Relaxed structures: Pnma Ni3B(001) on P42/nmc ZrO2(101)

2 cells of Ni3B(001) on 3 of ZrO2(101), with [010] along [10-1]; the film is strained by +5.0% and −3.3% in the plane and −1.1% along its normal. The learned potential PET-MAD placed the film on the substrate, for up to three pairs of terminations. DFT then relaxed up to 6 Å on each side of the interface, with the rest of the substrate held and the rest of the film rigid, and the same atoms of each slab alone.

The strained slab of Pnma Ni3B(001) alone (24 B and 72 Ni atoms), relaxed in r2SCAN+rVV10:
96
Lattice="0 6.3232 0 -10.7875 0 0 0 0 25.6" pbc="T T F"
B -10.251 0.615 6.84
Ni -0.865 5.479 6.813
Ni -8.515 1.382 7.205
B -10.238 2.317 7.257
B -4.79 2.695 7.31
Ni -3.192 3.864 7.284
Ni -3.441 1.343 7.381
Ni -8.906 3.749 7.396
Ni -7.43 5.669 7.364
B -2.539 5.82 7.759
Ni -0.974 1.235 7.938
Ni -6.042 1.357 8.008
Ni -0.648 3.598 8.133
Ni -6.144 3.783 8.062
Ni -9.793 5.779 8.335
Ni -4.463 5.681 8.403
B -7.658 2.594 8.558
B -2.344 2.594 8.561
B -0.984 5.688 8.92
B -6.395 5.722 8.977
Ni -4.242 2.628 9.325
Ni -9.59 2.493 9.351
Ni -7.917 0.63 9.461
Ni -2.623 0.607 9.511
Ni -8.002 4.526 9.48
Ni -2.52 4.532 9.461
Ni -5.391 0.626 10.286
Ni -0.059 0.598 10.282
Ni -10.767 4.522 10.281
Ni -5.438 4.535 10.33
Ni -6.972 2.573 10.462
Ni -1.58 2.56 10.455
B -9.176 5.765 10.632
B -3.797 5.701 10.658
B -10.472 2.563 11.191
B -5.071 2.565 11.203
Ni -7.294 5.733 11.514
Ni -1.9 5.72 11.523
Ni -8.891 1.355 11.562
Ni -3.492 1.359 11.589
Ni -8.878 3.766 11.578
Ni -3.483 3.767 11.559
Ni -6.151 1.364 12.461
Ni -0.757 1.364 12.461
Ni -6.15 3.76 12.459
Ni -0.756 3.76 12.459
Ni -9.981 5.724 12.555
Ni -4.588 5.724 12.555
B -7.753 2.562 12.814
B -2.359 2.562 12.814
B -6.474 5.723 13.355
B -1.08 5.723 13.355
Ni -9.64 2.561 13.616
Ni -4.246 2.561 13.616
Ni -8.078 0.597 13.71
Ni -2.684 0.597 13.71
Ni -8.078 4.525 13.711
Ni -2.684 4.525 13.711
Ni -10.776 0.606 14.601
Ni -5.383 0.606 14.601
Ni -10.777 4.518 14.601
Ni -5.383 4.518 14.601
Ni -6.95 2.563 14.671
Ni -1.556 2.563 14.671
B -9.175 5.723 14.925
B -3.781 5.723 14.925
B -10.465 2.562 15.507
B -5.072 2.562 15.507
Ni -7.292 5.723 15.739
Ni -1.899 5.723 15.739
Ni -8.835 1.359 15.848
Ni -3.441 1.359 15.848
Ni -8.836 3.764 15.848
Ni -3.442 3.764 15.848
Ni -6.248 1.348 16.711
Ni -0.855 1.348 16.711
Ni -6.246 3.777 16.71
Ni -0.853 3.777 16.71
Ni -10.006 5.724 16.756
Ni -4.613 5.724 16.756
B -7.846 2.562 17.207
B -2.452 2.562 17.207
B -6.531 5.724 17.662
B -1.137 5.724 17.662
Ni -9.759 2.563 17.789
Ni -4.365 2.563 17.789
Ni -8.178 0.613 18.048
Ni -2.785 0.613 18.048
Ni -8.177 4.513 18.045
Ni -2.784 4.513 18.045
Ni -10.697 0.572 18.74
Ni -5.303 0.572 18.74
Ni -10.699 4.555 18.741
Ni -5.305 4.555 18.741
Ni -6.676 2.564 18.765
Ni -1.283 2.564 18.765
